Relaxed structures: Fm-3m Pt(110) on F-43m BP(110)

4 cells of Pt(110) on 3 of BP(110), with [1-10] along [1-1-2]; the film is strained by −0.4% and −0.4% in the plane and +0.8% along its normal. The learned potential PET-MAD placed the film on the substrate, for up to three pairs of terminations. DFT then relaxed up to 6 Å on each side of the interface, with the rest of the substrate held and the rest of the film rigid, and the same atoms of each slab alone.

The interface (B42P42Pt36), relaxed in r2SCAN+rVV10:
120
Lattice="3.201 4.527 0 -6.4021 4.527 0 0 0 48" pbc="T T F"
P 0 1.087 7.115
P -3.201 5.614 7.115
P 0 5.614 7.115
B -1.599 2.029 7.585
B -4.801 6.556 7.585
B -1.599 6.556 7.585
B 0 0.004 8.833
B -3.201 4.531 8.833
B 0 4.531 8.833
P -4.801 3.427 8.856
P -1.6 3.427 8.856
P 1.601 3.427 8.856
P 0.001 1.128 10.453
B -1.599 2.262 10.466
P -3.2 5.655 10.453
P 0.001 5.655 10.453
B -4.801 6.789 10.466
B -1.6 6.789 10.466
B 0 0 12.06
P -4.802 3.395 12.06
P -1.601 3.395 12.06
P 1.601 3.395 12.06
B -3.201 4.527 12.06
B 0 4.527 12.06
P 0 1.132 13.66
B -1.6 2.264 13.66
B 1.6 2.263 13.66
P -3.201 5.659 13.66
P 0 5.659 13.66
B -1.601 6.79 13.66
B 0 0 15.261
P -4.802 3.395 15.261
P -1.601 3.395 15.261
P 1.601 3.395 15.261
B -3.201 4.527 15.261
B 0 4.527 15.261
P 0 1.132 16.861
B -1.6 2.264 16.861
B 1.6 2.263 16.861
P -3.201 5.659 16.861
P 0 5.659 16.861
B -1.601 6.79 16.861
B 0 0 18.462
P -4.802 3.395 18.462
P -1.601 3.395 18.462
P 1.601 3.395 18.462
B -3.201 4.527 18.462
B 0 4.527 18.462
P 0 1.132 20.062
B -1.6 2.264 20.062
B 1.6 2.263 20.062
P -3.201 5.659 20.062
P 0 5.659 20.062
B -1.601 6.79 20.062
B 0 0 21.663
P -4.802 3.395 21.663
P -1.601 3.395 21.663
P 1.601 3.395 21.663
B -3.201 4.527 21.663
B 0 4.527 21.663
P 0.001 1.131 23.276
B -1.602 2.262 23.265
P -3.196 5.654 23.271
P -0.001 5.659 23.252
B -4.797 6.787 23.27
B -1.597 6.788 23.251
P -4.798 3.394 24.843
B 0.006 4.521 24.839
P -1.588 3.387 24.877
P 1.597 3.402 24.868
B -3.208 4.533 24.89
B -3.188 9.036 24.873
P 0.002 5.664 26.41
B -1.602 6.773 26.396
P 0.043 1.051 26.518
B -1.559 2.168 26.457
B 1.578 2.313 26.485
P -3.229 5.714 26.497
P -1.59 3.476 27.859
B -3.189 4.417 27.888
B -0.116 4.671 28.034
P -1.456 7.752 28.052
P 1.207 3.263 28.189
B -5.968 4.669 28.265
Pt -0.737 6.116 29.625
Pt 0.852 1.623 29.757
Pt -2.404 3.945 29.912
Pt 2.508 3.919 29.879
Pt -1.552 1.69 31.21
Pt 0.04 3.984 31.213
Pt -3.132 6.184 31.246
Pt -4.742 3.92 31.279
Pt 0.843 1.69 32.598
Pt -2.335 3.936 32.648
Pt 2.446 3.945 32.609
Pt -0.734 6.199 32.623
Pt -1.545 1.668 34.02
Pt -4.749 3.931 34.033
Pt 0.062 3.926 34.025
Pt -3.153 6.201 34.021
Pt 0.853 1.664 35.425
Pt -2.348 3.928 35.425
Pt 2.453 3.928 35.425
Pt -0.748 6.191 35.425
Pt -1.547 1.664 36.797
Pt -4.748 3.928 36.797
Pt 0.053 3.928 36.797
Pt -3.148 6.191 36.797
Pt 0.855 1.665 38.193
Pt -2.346 3.928 38.193
Pt 2.455 3.928 38.193
Pt -0.746 6.192 38.193
Pt -1.542 1.662 39.694
Pt -4.744 3.926 39.694
Pt 0.058 3.926 39.694
Pt -3.143 6.189 39.694
Pt 0.86 1.664 40.886
Pt -2.341 3.927 40.886
Pt 2.461 3.927 40.886
Pt -0.74 6.191 40.886

The strained slab of Fm-3m Pt(110) alone (Pt36), relaxed in r2SCAN+rVV10:
36
Lattice="3.201 4.527 0 -6.4021 4.527 0 0 0 24" pbc="T T F"
Pt 0.899 1.635 6.569
Pt -2.302 3.899 6.569
Pt 2.5 3.899 6.569
Pt -0.702 6.163 6.569
Pt -1.503 1.635 7.761
Pt -4.704 3.899 7.763
Pt 0.097 3.899 7.76
Pt -3.104 6.162 7.763
Pt 0.894 1.635 9.254
Pt -2.306 3.898 9.254
Pt 2.495 3.898 9.254
Pt -0.706 6.162 9.254
Pt -1.507 1.635 10.615
Pt -4.708 3.898 10.616
Pt 0.093 3.898 10.615
Pt -3.108 6.162 10.616
Pt 0.893 1.635 12.008
Pt -2.308 3.899 12.008
Pt 2.494 3.899 12.008
Pt -0.707 6.162 12.008
Pt -1.507 1.636 13.38
Pt -4.708 3.899 13.38
Pt 0.094 3.899 13.38
Pt -3.107 6.163 13.38
Pt 0.895 1.636 14.776
Pt -2.306 3.9 14.776
Pt 2.495 3.9 14.776
Pt -0.706 6.163 14.776
Pt -1.502 1.634 16.276
Pt -4.703 3.897 16.276
Pt 0.098 3.897 16.276
Pt -3.103 6.161 16.276
Pt 0.901 1.635 17.468
Pt -2.3 3.898 17.468
Pt 2.501 3.898 17.468
Pt -0.7 6.162 17.468
